Relaxed surfaces of Ni3N (Cmmm)

Miller indices refer to the conventional cell with roughly a = 3.8 Å, b = 11.3 Å, c = 3.7 Å. A slab's termination, or an adsorbate's site, needn't be the most stable one. Unless it was free, the lattice is the bulk crystal's, which may come from another functional.

A (010) slab (8 N and 24 Ni atoms, net moment 6.9 μB), relaxed in r2SCAN:
32
Lattice="5.2681 0 0 -0.1764 5.2651 0 0 0 23.3686" pbc="T T F"
N 2.63 0.005 6.919
N 5.175 2.636 6.919
Ni 1.264 1.314 7.128
Ni 3.916 1.308 7.134
Ni 1.168 3.965 7.128
Ni 3.82 3.958 7.128
Ni 2.626 0 8.835
Ni -0.089 2.641 8.835
Ni 5.262 0.006 8.904
Ni 2.542 2.637 8.874
N 2.627 0.007 10.671
Ni 1.265 1.322 10.69
Ni 3.903 1.32 10.693
N 5.173 2.639 10.671
Ni 1.177 3.956 10.697
Ni 3.813 3.957 10.69
Ni 2.631 0.005 12.679
Ni 5.26 0.007 12.676
N 1.268 1.321 12.698
Ni 2.542 2.636 12.672
Ni 5.174 2.636 12.679
N 3.814 3.953 12.698
Ni 1.27 1.327 14.534
Ni 3.901 1.322 14.464
Ni 1.177 3.956 14.494
Ni 3.808 3.952 14.534
Ni 2.632 0.013 16.24
Ni 5.248 0.019 16.234
Ni 2.551 2.628 16.241
Ni 5.167 2.634 16.24
N 1.265 1.323 16.45
N 3.812 3.956 16.45
